Relaxed structures from a DFT study of N on S's site in free-standing monolayer MoS2 (2H) under 2% biaxial compression

They can include metastable forms and reference structures, such as a clean host or a free molecule. Learned potentials proposed many of the starting structures, and made any amorphous part.

A slab (Mo36NS71, charge +2, net moment 1 μB), relaxed in r2SCAN+rVV10:
108
Lattice="18.6531 0 0 -9.3265 16.154 0 0 0 19" pbc="T T F"
S 0.002 1.796 7.792
S 3.133 1.789 7.995
S 6.231 1.791 8.034
S 9.328 1.799 8.043
S 12.424 1.791 8.033
S 15.522 1.79 7.993
S -1.558 4.507 7.993
S 1.561 4.507 7.994
S 4.671 4.492 8.03
S 7.777 4.488 8.046
S 10.877 4.489 8.046
S 13.985 4.493 8.029
S -3.115 7.192 8.034
S 0.002 7.207 8.018
S 3.117 7.191 8.034
S 6.22 7.18 8.046
S 12.434 7.179 8.045
S -4.664 9.873 8.044
S -1.553 9.879 8.038
S 1.555 9.879 8.038
S 4.667 9.873 8.044
S 7.776 9.866 8.046
S 10.879 9.867 8.046
S -6.207 12.552 8.036
S -3.104 12.558 8.037
S 0.001 12.566 8.04
S 3.105 12.557 8.037
S 6.208 12.553 8.035
S 9.328 12.559 8.029
S -7.758 15.24 7.995
S -4.64 15.246 8.016
S 4.642 15.246 8.014
S 7.76 15.239 7.994
S -1.545 15.252 8.038
S 1.545 15.253 8.038
S 9.328 7.182 8.052
Mo 0.001 0.07 9.516
Mo -1.496 2.658 9.514
Mo 1.499 2.658 9.515
Mo 9.327 0.004 9.62
Mo 4.662 2.686 9.594
Mo 7.77 2.691 9.621
Mo 10.885 2.692 9.621
Mo 13.992 2.687 9.593
Mo -3.096 5.384 9.593
Mo 0 5.393 9.573
Mo 3.099 5.385 9.594
Mo 6.217 5.382 9.62
Mo 9.327 5.387 9.629
Mo 12.438 5.381 9.62
Mo -4.664 8.078 9.622
Mo -1.555 8.079 9.61
Mo 1.558 8.08 9.61
Mo 4.665 8.078 9.622
Mo 7.77 8.075 9.629
Mo 10.885 8.076 9.629
Mo -3.105 10.768 9.621
Mo 0 10.773 9.619
Mo 3.108 10.767 9.621
Mo 6.222 10.767 9.621
Mo 9.327 10.777 9.621
Mo 12.433 10.766 9.622
Mo -7.765 13.469 9.595
Mo -4.658 13.465 9.61
Mo -1.555 13.458 9.619
Mo 1.557 13.459 9.619
Mo 4.659 13.465 9.609
Mo 7.768 13.467 9.594
Mo -6.211 16.147 9.573
Mo 3.107 16.15 9.608
Mo 6.213 16.148 9.571
Mo -3.105 16.151 9.609
N 0.002 1.799 10.445
S 3.063 1.79 11.128
S 15.592 1.79 11.127
S -1.523 4.445 11.13
S 1.525 4.446 11.13
S -7.794 15.302 11.13
S 7.795 15.301 11.129
S 6.205 1.79 11.187
S 9.328 1.797 11.201
S 12.45 1.789 11.186
S 4.646 4.478 11.18
S 7.769 4.483 11.203
S 10.886 4.484 11.203
S 14.01 4.478 11.18
S -3.101 7.17 11.186
S 0.002 7.172 11.178
S 3.103 7.17 11.187
S 6.212 7.175 11.204
S 9.328 7.182 11.208
S 12.443 7.174 11.204
S -4.662 9.874 11.201
S -1.55 9.868 11.197
S 1.552 9.869 11.197
S 4.665 9.874 11.201
S 7.776 9.876 11.204
S 10.878 9.877 11.204
S -6.218 12.575 11.186
S -3.112 12.565 11.197
S 0.002 12.567 11.199
S 3.114 12.565 11.196
S 6.219 12.576 11.185
S 9.328 12.589 11.181
S -4.67 15.263 11.18
S -1.554 15.255 11.196
S 1.556 15.256 11.195
S 4.673 15.264 11.179

A slab (Mo36NS71, charge +1), relaxed in r2SCAN+rVV10:
108
Lattice="18.6531 0 0 -9.3265 16.154 0 0 0 19" pbc="T T F"
S 0.001 1.795 7.793
S 3.132 1.79 7.995
S 6.233 1.792 8.036
S 9.327 1.797 8.045
S 12.422 1.792 8.036
S 15.523 1.79 7.995
S -1.561 4.509 7.995
S 1.562 4.508 7.996
S 4.67 4.491 8.031
S 7.776 4.49 8.047
S 10.878 4.49 8.048
S 13.983 4.491 8.031
S -3.114 7.193 8.036
S 0.001 7.206 8.018
S 3.115 7.193 8.036
S 6.223 7.18 8.047
S 12.432 7.18 8.048
S -4.665 9.87 8.045
S -1.555 9.88 8.04
S 1.557 9.88 8.04
S 4.666 9.87 8.045
S 7.774 9.867 8.047
S 10.88 9.867 8.047
S -6.208 12.552 8.036
S -3.102 12.558 8.039
S 0.001 12.564 8.042
S 3.103 12.558 8.04
S 6.209 12.552 8.036
S 9.327 12.556 8.031
S -7.756 15.239 7.995
S -4.64 15.243 8.017
S 4.641 15.243 8.017
S 7.758 15.239 7.995
S -1.546 15.253 8.039
S 1.547 15.253 8.039
S 9.327 7.179 8.053
Mo 0.001 0.067 9.515
Mo -1.496 2.659 9.515
Mo 1.496 2.658 9.515
Mo 9.327 0.001 9.621
Mo 4.662 2.684 9.594
Mo 7.773 2.693 9.622
Mo 10.882 2.693 9.622
Mo 13.994 2.685 9.594
Mo -3.1 5.385 9.594
Mo 0.001 5.393 9.572
Mo 3.102 5.386 9.594
Mo 6.215 5.382 9.62
Mo 9.327 5.384 9.629
Mo 12.439 5.382 9.621
Mo -4.664 8.076 9.622
Mo -1.552 8.08 9.61
Mo 1.554 8.08 9.61
Mo 4.665 8.076 9.622
Mo 7.773 8.077 9.629
Mo 10.882 8.077 9.629
Mo -6.218 10.768 9.622
Mo -3.109 10.769 9.621
Mo 0.001 10.77 9.62
Mo 3.11 10.768 9.621
Mo 6.219 10.768 9.622
Mo 9.327 10.773 9.62
Mo -7.766 13.467 9.594
Mo -4.659 13.461 9.609
Mo -1.553 13.461 9.619
Mo 1.554 13.461 9.62
Mo 4.66 13.461 9.61
Mo 7.767 13.467 9.594
Mo -6.209 16.149 9.572
Mo 6.211 16.149 9.572
Mo -3.106 16.151 9.609
Mo 3.107 16.151 9.61
N 0 1.795 10.443
S 3.062 1.79 11.127
S 15.594 1.79 11.128
S -1.525 4.447 11.128
S 1.527 4.448 11.127
S -7.792 15.3 11.127
S 7.793 15.3 11.127
S 6.207 1.791 11.185
S 9.327 1.795 11.2
S 12.447 1.791 11.185
S 4.645 4.476 11.179
S 7.767 4.485 11.202
S 10.887 4.485 11.203
S 14.009 4.476 11.18
S -3.099 7.171 11.185
S 0.001 7.17 11.178
S 3.101 7.172 11.186
S 6.214 7.175 11.202
S 9.327 7.179 11.207
S 12.44 7.175 11.203
S -4.663 9.871 11.2
S -1.553 9.869 11.196
S 1.554 9.869 11.196
S 4.664 9.871 11.2
S 7.774 9.877 11.202
S 10.88 9.877 11.202
S -6.219 12.575 11.185
S -3.11 12.566 11.195
S 0.001 12.564 11.198
S 3.111 12.566 11.195
S 6.221 12.575 11.185
S 9.327 12.585 11.179
S -4.67 15.261 11.177
S -1.557 15.257 11.195
S 1.558 15.257 11.196
S 4.672 15.261 11.178

A slab (Mo36NS71, net moment 1 μB), relaxed in r2SCAN+rVV10:
108
Lattice="18.6531 0 0 -9.3265 16.154 0 0 0 19" pbc="T T F"
S 0.001 1.795 7.799
S 3.126 1.794 7.98
S 6.226 1.795 8.028
S 9.327 1.796 8.041
S 12.428 1.795 8.027
S 15.529 1.793 7.98
S -1.561 4.501 7.98
S 1.562 4.501 7.98
S 4.67 4.491 8.022
S 7.775 4.489 8.043
S 10.879 4.489 8.042
S 13.984 4.491 8.021
S -3.112 7.186 8.027
S 0.001 7.197 8.01
S 3.114 7.186 8.028
S 6.221 7.181 8.043
S 9.327 7.179 8.048
S 12.433 7.181 8.042
S -4.664 9.871 8.041
S -1.555 9.877 8.034
S 1.556 9.877 8.034
S 4.666 9.871 8.041
S 7.773 9.869 8.043
S 10.881 9.869 8.043
S -6.213 12.557 8.028
S -3.105 12.56 8.035
S 0 12.564 8.037
S 3.106 12.56 8.034
S 6.215 12.557 8.028
S 9.327 12.557 8.022
S -7.762 15.243 7.98
S -4.647 15.248 8.011
S 4.649 15.247 8.01
S 7.764 15.243 7.98
S -1.549 15.255 8.035
S 1.55 15.255 8.034
Mo 0.001 0.069 9.502
Mo -1.493 2.657 9.502
Mo 1.495 2.657 9.502
Mo 3.107 0.001 9.562
Mo 6.215 -0.001 9.603
Mo 9.327 0 9.615
Mo 12.439 -0.001 9.602
Mo 15.547 0.001 9.562
Mo 4.653 2.689 9.587
Mo 7.769 2.692 9.616
Mo 10.885 2.692 9.615
Mo 14.001 2.689 9.586
Mo -3.1 5.377 9.586
Mo 0.001 5.382 9.562
Mo 3.101 5.377 9.586
Mo 6.214 5.382 9.614
Mo 9.327 5.383 9.623
Mo 12.44 5.382 9.614
Mo -4.661 8.074 9.615
Mo -1.552 8.074 9.602
Mo 1.553 8.074 9.602
Mo 4.662 8.074 9.615
Mo 7.772 8.077 9.623
Mo 10.882 8.077 9.623
Mo -6.218 10.772 9.616
Mo -3.109 10.769 9.615
Mo 0.001 10.769 9.613
Mo 3.11 10.769 9.615
Mo 6.22 10.772 9.615
Mo 9.327 10.774 9.614
Mo -7.774 13.472 9.587
Mo -4.664 13.464 9.603
Mo -1.554 13.462 9.613
Mo 1.555 13.462 9.613
Mo 4.665 13.464 9.602
Mo 7.775 13.472 9.586
N 0 1.795 10.489
S 3.046 1.795 11.126
S 15.608 1.795 11.126
S -1.522 4.432 11.126
S 1.523 4.432 11.126
S -7.803 15.311 11.126
S 7.804 15.311 11.126
S 6.198 1.794 11.179
S 9.327 1.794 11.192
S 12.457 1.793 11.178
S 4.643 4.475 11.173
S 7.766 4.484 11.195
S 10.889 4.484 11.195
S 14.012 4.475 11.173
S -3.097 7.162 11.179
S 0.001 7.157 11.167
S 3.098 7.162 11.179
S 6.212 7.175 11.195
S 9.327 7.179 11.201
S 12.442 7.175 11.195
S -4.663 9.871 11.192
S -1.553 9.864 11.187
S 1.554 9.865 11.187
S 4.664 9.872 11.192
S 7.773 9.879 11.195
S 10.881 9.879 11.195
S -6.227 12.583 11.179
S -3.114 12.568 11.188
S 0.001 12.564 11.191
S 3.115 12.568 11.187
S 6.228 12.583 11.179
S 9.327 12.589 11.173
S -4.682 15.268 11.167
S -1.56 15.259 11.188
S 1.562 15.259 11.187
S 4.683 15.268 11.167

A slab (Mo36NS71, charge +1), relaxed in HSE06:
108
Lattice="18.5239 0 0 -9.262 16.0422 0 0 0 19" pbc="T T F"
S 0.001 1.782 7.808
S 3.111 1.776 8.001
S 6.189 1.78 8.038
S 9.262 1.785 8.047
S 12.335 1.78 8.037
S 15.414 1.776 8
S -1.549 4.479 8
S 1.55 4.479 8.001
S 4.636 4.459 8.032
S 7.721 4.459 8.049
S 10.803 4.459 8.049
S 13.887 4.459 8.032
S -3.092 7.143 8.037
S 3.093 7.143 8.037
S 6.179 7.131 8.049
S 12.345 7.131 8.049
S 0 7.157 8.02
S -4.633 9.802 8.047
S -1.545 9.812 8.041
S 1.545 9.812 8.041
S 4.633 9.802 8.047
S 7.72 9.8 8.049
S 10.804 9.8 8.049
S -6.166 12.466 8.038
S -3.081 12.472 8.041
S 0 12.477 8.044
S 3.081 12.472 8.041
S 6.166 12.466 8.037
S 9.262 12.471 8.033
S -7.702 15.134 8.001
S -4.607 15.137 8.02
S -1.536 15.148 8.041
S 1.536 15.148 8.041
S 4.608 15.137 8.02
S 7.702 15.134 8.001
S 9.262 7.13 8.054
Mo 0 0.065 9.515
Mo -1.488 2.641 9.514
Mo 1.487 2.641 9.516
Mo 9.262 0.001 9.614
Mo 4.629 2.666 9.59
Mo 7.718 2.675 9.615
Mo 10.806 2.675 9.615
Mo 13.896 2.667 9.589
Mo -3.08 5.348 9.589
Mo 3.08 5.349 9.59
Mo 6.171 5.345 9.614
Mo 9.262 5.348 9.622
Mo 12.353 5.345 9.614
Mo 0 5.359 9.569
Mo -4.632 8.02 9.615
Mo -1.543 8.025 9.604
Mo 1.543 8.025 9.604
Mo 4.632 8.02 9.615
Mo 7.719 8.021 9.622
Mo 10.805 8.021 9.622
Mo -6.176 10.694 9.615
Mo -3.088 10.694 9.615
Mo 0 10.696 9.613
Mo 3.088 10.694 9.614
Mo 6.176 10.694 9.615
Mo 9.262 10.699 9.614
Mo -7.713 13.374 9.59
Mo -4.627 13.367 9.604
Mo -1.542 13.368 9.613
Mo 1.543 13.368 9.613
Mo 4.627 13.367 9.604
Mo 7.713 13.374 9.59
Mo -6.165 16.036 9.569
Mo -3.084 16.039 9.604
Mo 3.085 16.039 9.604
Mo 6.165 16.037 9.569
N 0 1.782 10.429
S 3.046 1.775 11.117
S 15.48 1.775 11.117
S -1.516 4.422 11.117
S 1.517 4.424 11.117
S -7.733 15.191 11.118
S 7.733 15.191 11.117
S 6.165 1.779 11.172
S 9.262 1.783 11.185
S 12.36 1.779 11.172
S 4.613 4.446 11.167
S 13.911 4.446 11.167
S 7.713 4.455 11.187
S 10.811 4.454 11.187
S -3.079 7.122 11.172
S 0 7.124 11.165
S 3.079 7.123 11.172
S 6.171 7.126 11.187
S 9.262 7.13 11.192
S 12.353 7.126 11.187
S -4.631 9.803 11.185
S -1.543 9.801 11.181
S 1.543 9.801 11.181
S 4.632 9.803 11.185
S 7.72 9.809 11.187
S 10.804 9.809 11.187
S -6.176 12.487 11.172
S -3.089 12.479 11.181
S 0 12.477 11.183
S 3.089 12.479 11.181
S 6.177 12.488 11.172
S 9.262 12.498 11.167
S -4.636 15.154 11.165
S -1.546 15.151 11.181
S 1.546 15.151 11.181
S 4.636 15.154 11.165

A slab (Mo36NS71, net moment 1 μB), relaxed in HSE06:
108
Lattice="18.5239 0 0 -9.262 16.0422 0 0 0 19" pbc="T T F"
S 0 1.782 7.815
S 3.104 1.781 7.982
S 6.182 1.783 8.029
S 9.262 1.784 8.042
S 12.342 1.783 8.029
S 15.42 1.781 7.982
S -1.55 4.471 7.982
S 1.551 4.471 7.982
S 4.638 4.46 8.023
S 7.721 4.458 8.044
S 10.803 4.458 8.044
S 13.887 4.46 8.023
S -3.091 7.136 8.029
S 0 7.148 8.012
S 3.092 7.136 8.029
S 6.178 7.131 8.044
S 9.262 7.13 8.049
S 12.347 7.131 8.044
S -4.633 9.802 8.042
S -1.545 9.808 8.036
S 1.545 9.808 8.036
S 4.633 9.802 8.042
S 7.719 9.8 8.044
S 10.805 9.8 8.044
S -6.171 12.47 8.029
S -3.083 12.473 8.036
S 0 12.477 8.039
S 3.084 12.473 8.036
S 6.171 12.47 8.029
S 9.262 12.47 8.023
S -7.708 15.137 7.982
S -4.615 15.142 8.012
S -1.538 15.149 8.036
S 1.539 15.149 8.036
S 4.616 15.142 8.012
S 7.709 15.137 7.982
Mo 0 0.064 9.498
Mo -1.488 2.642 9.498
Mo 1.489 2.642 9.498
Mo 3.086 0.001 9.556
Mo 6.172 0 9.595
Mo 9.262 0 9.608
Mo 12.352 0 9.595
Mo 15.439 0.001 9.556
Mo 4.62 2.671 9.58
Mo 7.715 2.673 9.608
Mo 10.809 2.673 9.608
Mo 13.904 2.671 9.58
Mo -3.079 5.339 9.58
Mo 0 5.345 9.556
Mo 3.08 5.339 9.58
Mo 6.171 5.345 9.607
Mo 9.262 5.346 9.616
Mo 12.353 5.345 9.607
Mo -4.629 8.018 9.608
Mo -1.542 8.019 9.595
Mo 1.542 8.019 9.595
Mo 4.629 8.018 9.608
Mo 7.718 8.021 9.616
Mo 10.807 8.021 9.616
Mo -6.176 10.698 9.608
Mo -3.088 10.694 9.608
Mo 0 10.694 9.606
Mo 3.088 10.694 9.608
Mo 6.176 10.698 9.608
Mo 9.262 10.699 9.607
Mo -7.721 13.379 9.58
Mo -4.632 13.371 9.595
Mo -1.544 13.369 9.606
Mo 1.544 13.369 9.606
Mo 4.633 13.371 9.595
Mo 7.721 13.379 9.58
N 0 1.782 10.478
S 3.027 1.781 11.113
S 15.497 1.781 11.113
S -1.512 4.404 11.113
S 1.513 4.404 11.113
S -7.747 15.204 11.113
S 7.748 15.204 11.113
S 6.154 1.782 11.164
S 9.262 1.782 11.177
S 12.37 1.782 11.164
S 4.61 4.444 11.158
S 13.914 4.444 11.158
S 7.712 4.453 11.18
S 10.813 4.453 11.18
S -3.076 7.112 11.164
S 0 7.108 11.152
S 3.077 7.112 11.164
S 6.169 7.125 11.18
S 9.262 7.13 11.185
S 12.356 7.125 11.18
S -4.631 9.803 11.177
S -1.543 9.796 11.172
S 1.543 9.796 11.172
S 4.631 9.803 11.177
S 7.719 9.811 11.18
S 10.805 9.811 11.18
S -6.184 12.495 11.164
S -3.093 12.481 11.172
S 0 12.477 11.175
S 3.093 12.481 11.172
S 6.185 12.495 11.164
S 9.262 12.501 11.159
S -4.65 15.162 11.152
S -1.55 15.154 11.172
S 1.55 15.154 11.172
S 4.65 15.162 11.152

A slab (Mo36NS71, charge -1), relaxed in r2SCAN+rVV10:
108
Lattice="18.6531 0 0 -9.3265 16.154 0 0 0 19" pbc="T T F"
S 0.002 1.794 7.801
S 3.115 1.799 7.988
S 6.219 1.794 8.032
S 9.326 1.795 8.044
S 12.435 1.795 8.028
S 15.54 1.798 7.982
S -1.559 4.491 7.984
S 1.561 4.489 7.986
S 4.67 4.491 8.026
S 7.774 4.486 8.046
S 10.88 4.486 8.044
S 13.984 4.491 8.023
S -3.109 7.181 8.03
S 0 7.188 8.017
S 3.11 7.18 8.031
S 6.218 7.181 8.046
S 12.435 7.181 8.044
S -4.663 9.872 8.045
S -1.555 9.874 8.039
S 1.555 9.874 8.039
S 4.664 9.871 8.044
S 7.771 9.87 8.045
S 10.883 9.87 8.046
S -6.217 12.563 8.032
S -3.107 12.562 8.04
S 0 12.564 8.042
S 3.108 12.562 8.038
S 6.218 12.562 8.029
S 9.327 12.556 8.025
S 7.775 15.25 7.985
S -7.771 15.251 7.988
S -4.656 15.252 8.019
S -1.552 15.255 8.04
S 1.552 15.255 8.038
S 4.657 15.252 8.015
S 9.327 7.179 8.05
Mo 0.001 0.092 9.51
Mo -1.475 2.647 9.506
Mo 1.476 2.646 9.51
Mo 3.1 0.006 9.57
Mo 6.212 0.001 9.608
Mo 9.327 -0.001 9.617
Mo 12.443 0 9.604
Mo 15.556 0.005 9.566
Mo 4.651 2.695 9.593
Mo 7.767 2.689 9.618
Mo 10.888 2.689 9.616
Mo 14.004 2.693 9.588
Mo -3.103 5.372 9.589
Mo 0 5.373 9.568
Mo 3.104 5.372 9.592
Mo 6.214 5.382 9.616
Mo 9.327 5.382 9.623
Mo 12.44 5.382 9.614
Mo -4.658 8.073 9.617
Mo -1.552 8.071 9.606
Mo 1.552 8.071 9.607
Mo 4.658 8.073 9.618
Mo 7.771 8.078 9.624
Mo 10.883 8.077 9.624
Mo -6.218 10.775 9.618
Mo -3.108 10.769 9.618
Mo 0 10.768 9.617
Mo 3.109 10.769 9.617
Mo 6.219 10.775 9.617
Mo 9.327 10.773 9.616
Mo -4.667 13.467 9.608
Mo -1.555 13.462 9.617
Mo 1.556 13.462 9.616
Mo 4.668 13.467 9.604
Mo 7.781 13.472 9.591
Mo 10.873 13.472 9.592
N -0.001 1.796 10.558
S 3.033 1.803 11.138
S 15.621 1.801 11.134
S -1.523 4.418 11.135
S 1.522 4.417 11.137
S -7.816 15.319 11.137
S 7.817 15.319 11.136
S 6.192 1.795 11.184
S 9.328 1.794 11.192
S 12.463 1.795 11.18
S 4.644 4.476 11.177
S 7.767 4.483 11.196
S 10.889 4.482 11.194
S 14.011 4.475 11.174
S 0 7.149 11.17
S -3.096 7.156 11.182
S 3.096 7.157 11.183
S 6.211 7.175 11.196
S 9.327 7.179 11.199
S 12.443 7.174 11.195
S -4.662 9.871 11.193
S -1.553 9.862 11.19
S 1.554 9.863 11.189
S 4.663 9.872 11.193
S 7.772 9.88 11.195
S 10.881 9.879 11.196
S -6.231 12.586 11.184
S -3.115 12.569 11.191
S 0.001 12.564 11.193
S 3.117 12.57 11.188
S 6.231 12.587 11.182
S 9.326 12.587 11.177
S -4.689 15.272 11.172
S -1.561 15.26 11.19
S 1.564 15.26 11.188
S 4.691 15.272 11.167

A slab (Mo36NS71, charge -1), relaxed in HSE06:
108
Lattice="18.5239 0 0 -9.262 16.0422 0 0 0 19" pbc="T T F"
S 0.001 1.782 7.809
S 3.094 1.786 7.988
S 6.177 1.783 8.035
S 12.347 1.783 8.034
S 15.431 1.786 7.987
S -1.549 4.46 7.987
S 1.55 4.459 7.988
S 4.64 4.461 8.029
S 13.885 4.461 8.028
S -3.089 7.132 8.035
S 0 7.139 8.021
S 3.089 7.132 8.035
S -1.544 9.806 8.045
S 1.545 9.806 8.045
S -6.173 12.475 8.036
S -3.085 12.475 8.045
S 0 12.477 8.048
S 3.085 12.475 8.045
S 6.174 12.475 8.035
S 9.262 12.467 8.029
S -7.717 15.144 7.988
S -4.622 15.146 8.021
S -1.541 15.15 8.045
S 1.541 15.15 8.045
S 4.623 15.146 8.02
S 7.719 15.143 7.987
S 9.262 1.783 8.05
S 7.721 4.456 8.052
S 10.804 4.456 8.051
S 6.176 7.132 8.052
S 9.262 7.13 8.058
S 12.348 7.132 8.051
S -4.631 9.803 8.051
S 4.632 9.803 8.05
S 7.717 9.801 8.052
S 10.807 9.801 8.052
Mo 0.001 0.09 9.503
Mo -1.466 2.629 9.501
Mo 1.466 2.628 9.503
Mo 3.078 0.006 9.563
Mo 6.168 0.001 9.603
Mo 9.262 0 9.615
Mo 12.356 0.001 9.602
Mo 15.447 0.005 9.562
Mo 4.618 2.677 9.586
Mo 7.713 2.671 9.616
Mo 10.812 2.671 9.615
Mo 13.907 2.676 9.585
Mo 0 5.336 9.563
Mo 3.084 5.335 9.586
Mo 6.172 5.345 9.614
Mo 9.263 5.345 9.623
Mo 12.353 5.345 9.613
Mo 15.441 5.334 9.586
Mo -4.626 8.017 9.615
Mo -1.541 8.014 9.603
Mo 1.541 8.015 9.603
Mo 4.627 8.017 9.616
Mo 7.717 8.022 9.624
Mo 10.808 8.022 9.623
Mo -6.175 10.701 9.616
Mo -3.087 10.694 9.616
Mo 0 10.693 9.615
Mo 3.088 10.695 9.616
Mo 6.176 10.701 9.615
Mo 9.262 10.698 9.614
Mo -4.635 13.374 9.604
Mo -1.545 13.369 9.615
Mo 1.545 13.369 9.615
Mo 4.636 13.374 9.602
Mo 7.728 13.378 9.586
Mo 10.797 13.378 9.586
N 0 1.783 10.546
S 3.012 1.79 11.123
S 15.513 1.789 11.121
S -1.512 4.386 11.122
S 1.512 4.386 11.122
S -7.762 15.213 11.122
S 7.763 15.213 11.122
S 6.147 1.783 11.171
S 9.263 1.782 11.183
S 12.378 1.783 11.17
S 4.611 4.444 11.164
S 13.914 4.444 11.163
S 7.712 4.452 11.186
S 10.814 4.451 11.186
S -3.074 7.105 11.171
S 0 7.097 11.158
S 3.074 7.105 11.171
S 6.168 7.125 11.186
S 9.262 7.129 11.191
S 12.357 7.125 11.186
S -4.63 9.803 11.184
S -1.542 9.793 11.179
S 1.543 9.794 11.179
S 4.631 9.804 11.183
S 7.718 9.812 11.186
S 10.806 9.812 11.186
S -6.189 12.501 11.171
S -3.095 12.483 11.18
S 0.001 12.477 11.183
S 3.096 12.483 11.179
S 6.189 12.501 11.171
S 9.262 12.501 11.164
S -4.659 15.167 11.158
S -1.552 15.155 11.179
S 1.553 15.155 11.179
S 4.659 15.167 11.157

A slab (Mo36NS71, charge -2, net moment 1 μB), relaxed in r2SCAN+rVV10:
108
Lattice="18.6531 0 0 -9.3265 16.154 0 0 0 19" pbc="T T F"
S 0 1.793 7.792
S 3.119 1.797 7.98
S 6.22 1.793 8.028
S 9.329 1.801 8.034
S 12.43 1.793 8.029
S 15.534 1.801 7.979
S -1.564 4.491 7.978
S 1.561 4.494 7.981
S 4.675 4.494 8.024
S 7.781 4.481 8.042
S 10.872 4.483 8.043
S 13.983 4.494 8.017
S -3.113 7.18 8.029
S 0.002 7.193 8.006
S 3.11 7.181 8.029
S 6.217 7.185 8.046
S 12.437 7.178 8.048
S -4.662 9.873 8.047
S -1.549 9.869 8.036
S 1.549 9.871 8.036
S 4.667 9.873 8.039
S 7.769 9.868 8.046
S 10.88 9.871 8.049
S -6.218 12.558 8.029
S -3.109 12.564 8.039
S -0.001 12.562 8.046
S 3.109 12.557 8.04
S 6.214 12.558 8.029
S 9.329 12.559 8.012
S -7.775 15.244 7.976
S 7.775 15.243 7.976
S -4.652 15.253 8.009
S -1.553 15.254 8.039
S 1.547 15.257 8.042
S 4.654 15.252 8.014
S 9.326 7.178 8.056
Mo 0 0.091 9.499
Mo -1.475 2.645 9.5
Mo 1.475 2.645 9.5
Mo 3.101 0 9.562
Mo 6.21 -0.001 9.606
Mo 9.323 0.017 9.62
Mo 12.442 0 9.606
Mo 15.558 0.005 9.561
Mo 4.653 2.696 9.588
Mo 7.774 2.683 9.619
Mo 10.882 2.687 9.619
Mo 13.999 2.7 9.588
Mo -0.002 5.382 9.563
Mo 3.105 5.373 9.588
Mo 6.221 5.383 9.617
Mo 9.325 5.381 9.628
Mo 12.442 5.376 9.617
Mo 15.549 5.371 9.588
Mo -4.656 8.075 9.62
Mo -1.546 8.064 9.606
Mo 1.549 8.068 9.606
Mo 4.654 8.081 9.619
Mo 7.77 8.074 9.628
Mo 10.883 8.073 9.628
Mo -6.218 10.775 9.62
Mo -3.103 10.768 9.62
Mo -0.002 10.767 9.619
Mo 3.112 10.761 9.62
Mo 6.218 10.774 9.62
Mo 9.323 10.789 9.617
Mo -4.672 13.474 9.605
Mo -1.555 13.458 9.619
Mo 1.555 13.457 9.619
Mo 4.669 13.469 9.605
Mo 7.786 13.466 9.588
Mo 10.869 13.47 9.588
N 0 1.793 10.548
S 3.034 1.8 11.129
S 15.62 1.804 11.13
S -1.523 4.414 11.131
S 1.522 4.418 11.129
S -7.822 15.318 11.132
S 7.822 15.316 11.132
S 6.188 1.793 11.183
S 9.329 1.8 11.208
S 12.462 1.792 11.183
S 4.644 4.476 11.173
S 7.77 4.476 11.204
S 10.883 4.478 11.203
S 14.014 4.476 11.18
S 0.002 7.148 11.176
S -3.097 7.152 11.184
S 3.094 7.152 11.183
S 6.207 7.178 11.2
S 9.326 7.177 11.203
S 12.447 7.171 11.199
S -4.662 9.873 11.196
S -1.548 9.855 11.196
S 1.547 9.857 11.196
S 4.666 9.874 11.203
S 7.771 9.88 11.2
S 10.878 9.883 11.198
S -6.235 12.587 11.183
S -3.12 12.573 11.192
S -0.001 12.562 11.194
S 3.12 12.566 11.191
S 6.231 12.586 11.183
S 9.328 12.595 11.185
S -4.691 15.275 11.172
S -1.566 15.259 11.193
S 1.56 15.263 11.19
S 4.693 15.274 11.167
